Relaxed structures from a DFT study of these cases:
- an O vacancy near the interface of amorphous HfO2 on amorphous InGa3Zn2O8
- an O vacancy with added 2 H near the interface of amorphous HfO2 on amorphous InGa3Zn2O8

They can include metastable forms and reference structures, such as a clean host or a free molecule. Learned potentials proposed many of the starting structures, and made any amorphous part.

A periodic cell (Ga30H2Hf40In10O159Zn20, charge +4), relaxed in r2SCAN:
261
Lattice="11 0 0 0 11 0 0 0 25.96" pbc="T T T"
Ga 0.904 4.955 0.154
O 4.246 0.048 0.331
O 5.78 8.835 0.28
O 0.93 1.37 0.475
H 8.097 3.675 0.527
Ga 1.636 9.244 0.52
O 4.43 5.734 0.686
O 10.023 5.67 0.694
O 0.369 7.968 0.698
O 3.264 8.426 0.807
Zn 4.713 1.882 0.893
In 10.203 2.472 1.451
O 7.824 9.504 1.526
Zn 7.307 1.118 1.586
O 1.651 5.668 1.626
O 7.204 5.808 1.646
Zn 6.91 7.723 1.685
Ga 4.619 9.659 1.721
In 9.9 9.717 1.889
O 1.035 10.293 1.936
O 6.17 2.7 1.986
Zn 5.635 4.653 1.965
H 7.163 10.032 2.042
O 9.207 0.827 2.22
Ga 1.668 1.178 2.209
O 3.391 1.842 2.309
O 8.742 3.652 2.315
Ga 0.329 6.859 2.332
Ga 8.928 5.543 2.514
In 3.33 6.655 2.468
O 9.507 7.601 2.498
O 0.85 2.905 2.624
O 6.071 10.909 2.694
O 5.163 7.924 2.776
O 1.636 7.872 3.126
O 3.505 10.081 3.197
O 4.335 4.912 3.429
Zn 7.425 2.973 3.525
Zn 3.146 3.33 3.501
O 10.606 5.542 3.47
Ga 1.725 9.639 3.696
Zn 4.252 0.715 3.881
Ga 0.476 4.08 4.034
O 10.039 9.755 4.036
O 1.262 0.605 4.058
O 8.137 6.02 4.234
Ga 6.815 10.61 4.405
In 10.119 0.793 4.529
In 8.991 7.943 4.532
Ga 5.359 7.853 4.634
O 7.029 8.825 4.671
O 2.095 4.425 4.783
O 3.439 6.997 4.811
O 8.027 0.924 4.965
O 10.388 2.92 5.02
O 3.594 2.092 5.1
O 6.588 3.53 5.064
Ga 3.753 5.237 5.292
O 5.469 0.238 5.472
Ga 7.187 5.173 5.523
O 1.683 9.343 5.55
O 5.762 6.34 5.64
In 1.913 1.223 6.042
Zn 5.061 2.807 6.152
Ga 2.765 8.036 6.168
O 4.59 8.646 6.333
O 9.794 7.869 6.427
O 10.895 0.342 6.532
Zn 0.031 9.324 6.607
Ga 7.725 1.181 6.808
Ga 10.496 3.381 6.815
O 4.214 4.475 6.897
Ga 4.777 10.388 6.943
O 7.928 5.189 7.226
O 1.108 2.654 7.328
O 10.543 5.13 7.293
O 3.089 0.038 7.359
Zn 5.695 7.222 7.365
O 6.37 2.221 7.465
O 9.143 2.302 7.567
Ga 9.151 6.597 7.603
O 2.032 7.429 7.713
O 8.477 10.712 7.707
O 7.438 7.644 8.155
Ga 10.088 0.521 8.266
Zn 0.935 5.864 8.303
O 5.948 10.485 8.305
O 0.416 9.883 8.627
In 7.702 3.615 8.651
Ga 4.259 4.645 8.818
O 4.579 6.636 8.847
Ga 7.493 9.43 8.758
Ga 2.264 10.359 8.886
Zn 1.813 2.681 9.04
Zn 5.535 1.429 9.088
O 3.829 2.837 9.138
O 10.232 6.919 9.185
Ga 2.884 7.382 9.438
O 3.533 9.172 9.5
O 6.057 4.613 9.625
O 2.392 5.47 9.604
O 2.001 0.781 9.97
O 7.199 2.043 10.024
Ga 10.742 8.725 9.992
O 9.963 1.033 10.053
In 6.351 6.672 10.143
O 8.964 9.362 10.069
O 8.871 4.187 10.409
O 6.427 8.896 10.378
O 1.374 7.902 10.568
O 4.891 0.64 10.698
O 1.125 3.158 10.75
Ga 9.564 5.899 10.651
Ga 4.84 9.834 10.721
Ga 8.333 0.954 10.981
O 8.162 6.909 11.134
Zn 0.553 0.504 11.172
In 3.424 1.992 11.166
Ga 1.854 4.798 11.422
Zn 7.204 3.505 11.492
Ga 7.95 8.854 11.62
O 3.574 4.032 11.655
O 10.971 5.349 11.676
O 5.089 6.721 11.809
O 0.098 9.651 11.836
In 10.26 3.172 11.987
O 7.721 10.712 12.186
O 4.469 9.336 12.407
O 8.343 2.142 12.467
Ga 4.755 5.1 12.472
Ga 1.147 8.094 12.466
O 0.007 1.348 12.842
O 2.109 6.38 12.8
O 2.868 1.002 12.911
O 6.261 4.172 12.961
Zn 5.694 8.046 13.179
O 1.321 3.805 13.292
O 7.575 8.29 13.309
O 10.588 7.455 13.374
Zn 10.365 10.455 13.442
Zn 3.453 10.267 13.628
O 9.72 4.211 13.829
Hf 0.228 5.566 13.836
Hf 7.431 0.856 14.052
Hf 1.612 2.036 14.054
O 2.097 8.667 14.059
O 4.29 5.283 14.319
Zn 8.921 7.544 14.441
O 5.747 2.067 14.671
Hf 3.158 6.945 14.666
O 8.92 10.733 14.731
Hf 5.712 4.05 14.991
O 4.893 7.976 14.95
O 0.49 10.799 15.051
O 6.103 10.662 15.243
O 8.482 2.199 15.334
O 1.647 5.682 15.331
O 3.087 2.535 15.47
O 3.297 10.64 15.522
O 7.285 5.108 15.62
O 10.055 6.012 15.604
O 0.479 2.199 15.745
Hf 9.103 4.162 15.802
O 7.916 7.983 16.044
Hf 9.954 0.918 16.08
Hf 4.601 1.049 16.067
Hf 1.572 9.504 16.094
Hf 6.122 8.909 16.364
O 2.661 7.673 16.586
O 10.985 8.179 16.646
O 5.397 3.981 17.019
O 10.912 4.124 17.042
Hf 0.677 6.269 17.003
Hf 1.83 3.043 17.123
O 5.435 7.211 17.526
O 10.074 10.461 17.492
O 5.93 1.234 17.613
Hf 9.109 8.599 17.575
Hf 6.747 5.635 17.739
O 8.415 4.345 17.794
O 7.461 9.763 17.84
O 3.481 1.898 17.863
O 9.503 1.883 17.908
O 4.915 9.723 17.939
O 2.138 10.107 17.882
O 2.143 4.877 17.988
Hf 3.635 8.104 18.393
O 1.042 1.874 18.586
O 8.179 6.95 18.561
Hf 5.253 2.857 18.768
O 10.734 5.793 18.829
Hf 10.024 3.69 18.886
O 1.597 7.565 18.983
Hf 6.325 10.902 19.162
Hf 9.955 0.44 19.261
Hf 2.61 0.543 19.256
O 6.029 4.798 19.418
O 10.07 8.537 19.445
O 3.769 6.456 19.63
O 6.873 2.162 19.829
Hf 1.713 5.662 19.872
O 4.583 0.925 20.002
Hf 9.42 6.668 20.144
O 3.187 9.437 20.098
O 8.251 10.815 20.137
O 0.705 10.858 20.134
O 0.683 3.927 20.322
O 4.103 3.424 20.381
O 9.735 2.133 20.519
O 8.928 4.669 20.488
Hf 0.916 8.845 20.475
O 6.09 9.642 20.875
Hf 4.649 5.282 21.08
O 2.318 1.567 21.165
O 0.284 6.828 21.233
Hf 7.634 3.29 21.257
Hf 0.516 2.306 21.483
O 8.172 7.575 21.48
O 2.579 5.617 21.71
Hf 4.315 9.07 21.799
Hf 8.053 9.6 21.777
O 10.188 9.565 21.831
Hf 4.156 1.985 21.941
O 6.592 4.9 21.966
O 5.151 7.15 21.957
O 2.156 8.521 22.159
O 6.199 2.055 22.551
O 4.279 10.952 22.581
O 4.203 3.96 22.854
Hf 6.945 6.711 22.861
Hf 1.523 6.799 22.997
O 8.53 2.986 23.119
O 0.389 3.479 23.112
O 0.32 0.969 23.249
O 6.918 8.712 23.468
O 8.543 10.621 23.498
Hf 10.597 10.137 23.698
O 0.066 8.137 23.836
O 3.066 1.675 23.949
O 8.685 5.955 23.867
O 4.119 8.877 23.951
Hf 9.758 4.269 24.09
Hf 6.959 2.247 24.367
O 3.04 6.378 24.355
O 0.312 5.749 24.463
O 5.795 6.05 24.514
Hf 3.494 10.732 24.467
Hf 1.253 2.177 24.656
Hf 4.054 4.526 24.726
O 1.612 10.173 24.868
Hf 7.595 9.612 25.197
O 5.325 2.985 25.278
Hf 10 7.294 25.328
Hf 4.481 7.481 25.343
O 2.289 3.855 25.394
O 8.021 3.753 25.502
O 7.163 0.679 25.597
O 10.702 3.378 25.619
O 9.666 9.636 25.563
Zn 7.367 5.736 25.667
O 8.053 7.635 25.689

A periodic cell (Ga30H2Hf40In10O159Zn20), relaxed in r2SCAN:
261
Lattice="11 0 0 0 11 0 0 0 25.96" pbc="T T T"
O 6.203 8.426 0.129
O 0.879 1.498 0.511
Ga 1.749 9.389 0.549
O 4.282 10.893 0.625
O 4.487 5.692 0.724
O 0.258 8.294 0.876
O 3.333 8.405 0.891
O 10.005 5.996 0.985
Zn 4.893 1.712 1.065
O 7.607 10.513 1.093
Zn 7.76 1.487 1.275
In 10.262 2.708 1.401
O 1.688 5.739 1.424
O 7.169 5.731 1.664
In 9.789 9.869 1.816
H 6.878 10.433 1.755
Zn 6.902 7.695 1.854
O 6.336 2.589 2.041
O 1.175 10.416 1.974
Zn 5.67 4.524 2.082
Ga 4.422 9.646 2.086
Ga 0.384 6.829 2.188
O 9.517 0.943 2.335
Ga 1.633 1.264 2.252
O 3.394 1.864 2.347
O 8.716 8.11 2.345
In 3.339 6.624 2.479
O 0.921 3.106 2.643
O 8.863 3.649 2.584
Ga 8.86 5.502 2.561
O 5.16 7.946 2.823
O 5.785 10.83 2.928
O 1.622 7.818 3.124
O 4.3 4.903 3.459
O 10.568 5.806 3.53
Zn 3.054 3.336 3.568
O 3.368 9.981 3.576
Zn 7.547 2.716 3.693
Ga 1.468 9.603 3.765
Zn 4.172 0.718 3.91
O 10.34 9.671 3.951
O 1.245 0.734 4.116
Ga 0.403 4.238 4.069
O 8.098 6.091 4.222
Ga 6.777 10.592 4.447
In 10.143 0.841 4.499
In 8.994 8.008 4.479
Ga 5.327 7.884 4.714
O 2.053 4.503 4.833
O 3.444 7.053 4.848
O 7.003 8.825 4.808
O 8.03 0.975 4.861
O 10.353 3.038 5.03
O 6.542 3.557 5.046
O 3.636 2.058 5.161
Ga 3.727 5.284 5.335
Ga 7.177 5.184 5.501
O 1.584 9.344 5.641
O 5.726 6.329 5.672
O 5.81 0.283 5.884
In 1.896 1.209 6.092
Zn 5.042 2.891 6.198
Ga 2.741 8.092 6.203
O 9.716 7.904 6.427
O 4.579 8.674 6.427
O 10.81 0.353 6.559
Ga 7.465 1.116 6.734
Zn 10.956 9.341 6.706
Ga 10.461 3.407 6.826
O 4.144 4.51 6.958
Ga 4.789 10.379 7.122
O 7.894 5.212 7.223
O 10.52 5.161 7.312
O 3.082 0.037 7.421
O 1.072 2.667 7.354
Zn 5.687 7.196 7.409
O 9.078 2.327 7.542
O 6.31 2.31 7.553
Ga 9.124 6.612 7.603
O 8.329 10.752 7.738
O 2.063 7.402 7.753
Ga 9.921 0.657 8.216
O 7.409 7.642 8.231
Zn 0.947 5.862 8.29
In 7.69 3.621 8.646
O 5.829 10.441 8.607
O 0.415 9.829 8.665
Ga 7.468 9.425 8.845
Ga 4.229 4.644 8.873
O 4.582 6.631 8.917
Ga 2.222 10.332 8.917
Zn 1.783 2.644 9.06
Zn 5.483 1.5 9.181
O 3.796 2.831 9.197
O 10.215 6.92 9.207
Ga 2.884 7.377 9.485
O 2.388 5.45 9.639
O 3.5 9.172 9.578
O 6.044 4.592 9.699
O 1.983 0.758 10.014
O 7.193 2.043 10.048
Ga 10.732 8.693 10.004
O 9.911 1.034 10.057
O 8.954 9.35 10.124
In 6.353 6.651 10.202
O 8.877 4.168 10.432
O 6.435 8.837 10.492
O 1.361 7.854 10.616
Ga 9.572 5.881 10.66
Ga 4.876 9.876 10.706
O 4.91 0.694 10.839
O 1.119 3.13 10.789
Ga 8.29 0.927 11.002
Zn 0.488 0.46 11.151
In 3.364 1.973 11.223
O 8.177 6.872 11.207
Ga 1.845 4.786 11.431
Zn 7.166 3.491 11.484
O 3.552 4.012 11.712
O 10.98 5.337 11.698
Ga 7.968 8.806 11.686
O 5.083 6.692 11.875
O 0.086 9.617 11.866
In 10.226 3.144 11.975
O 7.707 10.677 12.218
O 4.49 9.349 12.409
O 8.295 2.114 12.492
Ga 4.747 5.067 12.518
Ga 1.137 8.058 12.496
O 10.959 1.311 12.842
O 2.112 6.341 12.841
O 2.816 0.946 12.951
O 6.26 4.144 12.988
Zn 5.691 8.057 13.192
O 1.31 3.762 13.335
O 10.594 7.426 13.425
O 7.586 8.26 13.389
Zn 10.334 10.408 13.451
Zn 3.432 10.218 13.636
O 9.719 4.18 13.814
Hf 0.239 5.529 13.861
Hf 7.401 0.822 14.052
Hf 1.55 1.98 14.066
O 2.096 8.622 14.084
O 4.292 5.235 14.373
Zn 8.922 7.47 14.515
O 5.714 2.027 14.679
Hf 3.167 6.909 14.697
O 8.886 10.677 14.726
Hf 5.732 4.015 15.023
O 4.907 7.93 14.974
O 0.478 10.743 15.058
O 6.09 10.612 15.248
O 8.459 2.143 15.323
O 1.654 5.659 15.367
O 3.038 2.462 15.48
O 3.268 10.576 15.538
O 7.316 5.064 15.612
O 10.063 5.954 15.617
O 0.421 2.156 15.755
Hf 9.12 4.09 15.79
Hf 9.925 0.838 16.077
Hf 4.578 0.985 16.066
O 7.94 7.869 16.144
Hf 1.551 9.446 16.131
Hf 6.154 8.855 16.385
O 2.688 7.65 16.609
O 10.981 8.102 16.713
O 5.396 3.959 17.031
O 10.951 4.108 17.033
Hf 1.825 2.982 17.124
Hf 0.678 6.202 17.063
O 10.081 10.376 17.486
O 5.915 1.207 17.573
O 5.482 7.174 17.558
O 8.444 4.266 17.73
Hf 9.119 8.482 17.715
Hf 6.842 5.606 17.791
O 3.468 1.849 17.864
O 9.515 1.832 17.857
O 4.922 9.699 17.899
O 7.475 9.694 17.865
O 2.112 10.073 17.903
O 2.169 4.804 18.013
Hf 3.687 8.056 18.416
O 1.027 1.794 18.57
O 8.236 6.837 18.678
Hf 5.241 2.831 18.766
Hf 10.07 3.642 18.872
O 10.763 5.753 18.908
O 1.655 7.499 18.993
Hf 6.369 10.919 19.143
Hf 10.042 0.415 19.221
Hf 2.639 0.488 19.281
O 6.109 4.712 19.44
O 10.127 8.431 19.53
O 3.826 6.403 19.636
O 6.89 2.079 19.742
Hf 1.775 5.603 19.912
O 4.591 0.925 19.971
O 3.248 9.395 20.089
O 8.321 10.801 20.073
O 0.737 10.787 20.176
O 8.89 4.544 20.273
O 9.825 2.082 20.424
O 4.114 3.435 20.38
O 0.72 3.888 20.35
Hf 9.463 6.518 20.431
Hf 0.969 8.77 20.474
O 6.093 9.711 20.832
O 2.325 1.551 21.139
Hf 7.594 3.285 21.168
Hf 4.712 5.295 21.153
O 0.39 6.814 21.277
O 8.034 7.673 21.309
Hf 0.522 2.256 21.505
Hf 8.025 9.63 21.726
O 2.64 5.624 21.752
Hf 4.161 1.981 21.94
Hf 4.37 9.038 21.852
O 10.188 9.468 21.909
O 6.618 4.894 21.97
O 5.241 7.15 21.971
O 2.255 8.484 22.157
O 6.199 2.152 22.412
O 9.109 5.729 22.539
O 4.294 10.947 22.528
O 8.689 2.776 22.825
O 4.242 3.948 22.857
Hf 7.169 6.666 22.91
O 0.494 3.437 23.116
Hf 1.607 6.818 23.062
O 0.34 0.93 23.255
O 6.932 8.743 23.333
O 8.539 10.763 23.429
Hf 10.55 10.15 23.696
Hf 9.685 4.294 23.786
O 3.161 1.682 23.948
O 0.304 8.264 24.017
O 4.232 8.907 24.044
Hf 7.035 2.227 24.219
O 3.041 6.355 24.425
O 0.22 5.841 24.474
O 5.752 5.986 24.455
Hf 3.879 10.841 24.559
O 6.153 0.379 24.7
Hf 1.316 2.127 24.655
Hf 4.207 4.461 24.748
O 8.28 6.883 24.733
O 7.988 3.984 24.874
Hf 7.36 9.802 25.002
O 1.889 10.378 24.961
O 5.452 2.962 25.33
O 2.39 3.799 25.334
Hf 4.549 7.431 25.402
Hf 10.07 7.388 25.39
O 9.415 9.467 25.442
O 10.729 3.572 25.541
H 8.411 1.659 25.716
Zn 7.243 5.499 25.752
Ga 1.045 4.922 25.922

A periodic cell (Ga30H2Hf40In10O159Zn20), relaxed in r2SCAN:
261
Lattice="11 0 0 0 11 0 0 0 25.96" pbc="T T T"
Ga 0.903 4.874 0.183
O 0.693 1.391 0.424
O 4.41 10.991 0.525
Ga 1.781 9.285 0.61
O 4.508 5.73 0.683
O 0.514 7.988 0.777
O 3.475 8.483 0.846
Zn 4.79 1.905 0.975
O 10.269 5.802 0.971
O 7.676 10.052 1.23
In 9.903 2.634 1.298
Zn 7.299 0.892 1.75
O 1.853 5.513 1.669
O 7.176 5.831 1.702
Zn 7.038 7.912 1.819
In 9.753 9.829 1.854
O 0.998 10.354 1.913
Ga 4.53 9.797 2.046
O 6.298 2.61 2.058
Ga 1.461 1.283 2.167
O 3.205 2.033 2.158
Zn 5.774 4.545 2.204
Ga 0.529 6.764 2.275
O 8.974 7.813 2.304
O 9.302 0.928 2.371
O 0.658 3.078 2.477
In 3.494 6.769 2.455
Ga 8.886 5.659 2.579
O 8.884 3.786 2.668
Zn 2.676 3.839 2.756
O 5.238 8.096 2.827
O 5.765 0.066 2.963
O 1.741 7.9 3.071
O 4.27 4.929 3.376
O 3.32 10.208 3.372
O 10.599 5.859 3.594
Zn 4.074 1.007 3.731
Zn 7.575 2.803 3.697
Ga 1.502 9.68 3.727
O 1.181 0.755 4.043
Ga 0.215 4.151 3.993
O 10.28 9.678 3.967
O 8.147 6.111 4.296
In 10.092 0.824 4.529
In 9.045 7.998 4.524
Ga 6.739 10.674 4.472
O 1.955 4.356 4.588
Ga 5.429 7.903 4.716
O 7.08 8.904 4.681
O 3.472 6.954 4.848
O 8.008 1.037 4.904
O 6.519 3.621 5.029
O 10.267 2.998 5.06
Ga 3.538 5.111 5.202
O 3.671 2.003 5.252
Ga 7.196 5.209 5.55
O 1.619 9.328 5.573
O 5.852 6.437 5.716
O 5.872 0.269 5.979
In 1.906 1.264 6.043
Ga 2.764 8.051 6.144
Zn 5.054 2.91 6.184
O 4.576 8.714 6.353
O 9.744 7.935 6.476
O 10.835 0.357 6.559
Zn 0.027 9.347 6.704
Ga 7.47 1.127 6.781
Ga 10.447 3.419 6.845
O 4.091 4.545 6.876
Ga 4.751 10.4 7.129
O 1.079 2.705 7.329
O 7.927 5.205 7.266
O 10.534 5.184 7.284
O 3.038 0.032 7.409
Zn 5.662 7.25 7.421
O 9.098 2.326 7.593
O 6.321 2.352 7.568
Ga 9.126 6.63 7.621
O 2.043 7.457 7.725
O 8.336 10.768 7.784
Ga 9.951 0.642 8.238
O 7.409 7.659 8.242
Zn 0.942 5.896 8.272
O 5.796 10.432 8.626
In 7.694 3.629 8.681
O 0.391 9.862 8.677
Ga 4.216 4.672 8.806
O 4.56 6.663 8.901
Ga 7.458 9.437 8.857
Ga 2.207 10.356 8.917
Zn 1.773 2.664 9.042
Zn 5.479 1.531 9.175
O 3.783 2.866 9.164
O 10.211 6.923 9.22
Ga 2.866 7.407 9.461
O 2.375 5.479 9.61
O 3.479 9.195 9.586
O 6.019 4.621 9.652
O 1.97 0.788 10.009
Ga 10.722 8.707 10.012
O 9.921 1.043 10.083
O 7.186 2.055 10.081
O 8.95 9.361 10.143
In 6.343 6.66 10.19
O 8.873 4.172 10.466
O 6.431 8.844 10.496
O 1.351 7.87 10.608
Ga 9.566 5.889 10.675
Ga 4.877 9.901 10.688
O 4.889 0.722 10.818
O 1.129 3.157 10.783
Ga 8.295 0.927 11.012
Zn 0.5 0.471 11.174
In 3.355 2.011 11.202
O 8.164 6.876 11.209
Ga 1.849 4.827 11.406
Zn 7.196 3.48 11.534
O 3.545 4.043 11.698
O 10.987 5.355 11.695
Ga 7.958 8.811 11.691
O 5.096 6.705 11.881
O 0.093 9.633 11.87
In 10.254 3.141 11.982
O 7.687 10.685 12.226
O 4.505 9.382 12.403
O 8.329 2.104 12.512
Ga 4.754 5.078 12.51
Ga 1.147 8.078 12.492
O 2.113 6.363 12.826
O 0.002 1.321 12.876
O 2.85 0.984 12.95
O 6.236 4.121 13.001
Zn 5.69 8.08 13.196
O 1.317 3.786 13.344
O 10.6 7.449 13.424
O 7.587 8.269 13.392
Zn 10.346 10.41 13.463
Zn 3.447 10.245 13.635
O 9.719 4.196 13.796
Hf 0.238 5.548 13.852
Hf 7.417 0.818 14.065
Hf 1.603 2.019 14.074
O 2.117 8.642 14.075
O 4.278 5.248 14.361
Zn 8.936 7.51 14.517
O 5.741 2.018 14.7
Hf 3.173 6.926 14.688
O 8.888 10.672 14.74
Hf 5.681 4.004 15.039
O 4.913 7.945 14.98
O 0.444 10.675 15.084
O 8.502 2.141 15.328
O 6.101 10.609 15.287
O 1.65 5.686 15.352
O 3.096 2.516 15.491
O 3.267 10.611 15.538
O 7.272 5.059 15.608
O 10.053 5.966 15.609
O 0.503 2.077 15.783
Hf 9.09 4.113 15.763
Hf 9.943 0.823 16.095
Hf 4.603 0.985 16.09
O 7.951 7.903 16.14
Hf 1.569 9.437 16.14
Hf 6.159 8.848 16.414
O 2.704 7.65 16.606
O 10.991 8.098 16.73
O 10.945 4.08 16.994
Hf 1.842 2.97 17.138
O 5.393 3.91 17.051
Hf 0.669 6.192 17.052
O 5.479 7.14 17.549
O 10.055 10.367 17.517
O 5.917 1.16 17.625
O 8.436 4.24 17.701
Hf 9.12 8.472 17.733
Hf 6.83 5.574 17.803
O 3.469 1.834 17.883
O 9.516 1.809 17.883
O 7.461 9.657 17.933
O 2.119 10.086 17.904
O 2.166 4.802 18.003
O 4.929 9.659 17.958
Hf 3.689 8.029 18.419
O 1.023 1.802 18.598
O 8.232 6.808 18.657
Hf 5.244 2.797 18.797
Hf 10.064 3.617 18.849
O 10.753 5.728 18.882
O 1.657 7.48 18.985
Hf 6.37 10.89 19.217
Hf 10.04 0.399 19.253
Hf 2.622 0.483 19.305
O 6.094 4.69 19.452
O 10.126 8.404 19.547
O 3.839 6.402 19.664
O 6.887 2.035 19.779
Hf 1.771 5.587 19.904
O 4.574 0.902 20.008
O 3.232 9.367 20.099
O 8.338 10.767 20.124
O 8.848 4.501 20.217
O 0.743 10.758 20.174
O 0.696 3.889 20.341
O 4.122 3.42 20.408
Hf 9.464 6.473 20.408
O 9.795 2.07 20.472
Hf 0.971 8.739 20.486
O 6.125 9.743 20.999
O 2.296 1.578 21.157
Hf 7.611 3.248 21.191
Hf 4.718 5.283 21.173
O 0.405 6.772 21.253
O 8.025 7.639 21.277
Hf 0.493 2.29 21.536
O 2.644 5.57 21.737
Hf 8.116 9.573 21.782
Hf 4.337 8.995 21.852
O 10.243 9.454 21.926
Hf 4.13 1.988 21.97
O 6.618 4.844 21.984
O 5.284 7.146 22.006
O 2.248 8.435 22.175
O 6.183 2.094 22.447
O 9.142 5.678 22.421
O 4.186 10.931 22.539
O 8.626 2.848 22.922
O 4.21 3.93 22.886
Hf 7.246 6.6 22.911
O 0.396 3.477 23.133
Hf 1.606 6.736 23.061
O 0.37 0.923 23.26
H 5.901 0.099 23.384
O 7.266 8.607 23.502
O 8.626 10.755 23.491
Hf 10.638 10.11 23.733
Hf 9.614 4.395 23.904
O 0.257 8.149 23.942
O 3.088 1.665 24.012
O 4.274 8.898 24.002
O 6.042 0.21 24.347
Hf 7.072 2.224 24.273
O 5.82 5.903 24.444
O 3.115 6.343 24.363
O 0.309 5.768 24.512
Hf 3.699 10.78 24.561
Hf 1.219 2.201 24.669
O 8.509 6.338 24.702
Hf 4.138 4.466 24.774
O 1.795 10.205 24.957
Hf 7.505 9.842 25.135
O 8.057 3.753 25.169
O 5.419 2.928 25.292
Hf 4.646 7.411 25.341
O 2.327 3.825 25.436
Hf 10.152 7.304 25.4
O 10.668 3.509 25.55
O 9.532 9.342 25.458
H 7.87 1.096 25.724
Zn 7.175 5.359 25.83
O 6.333 8.312 25.95
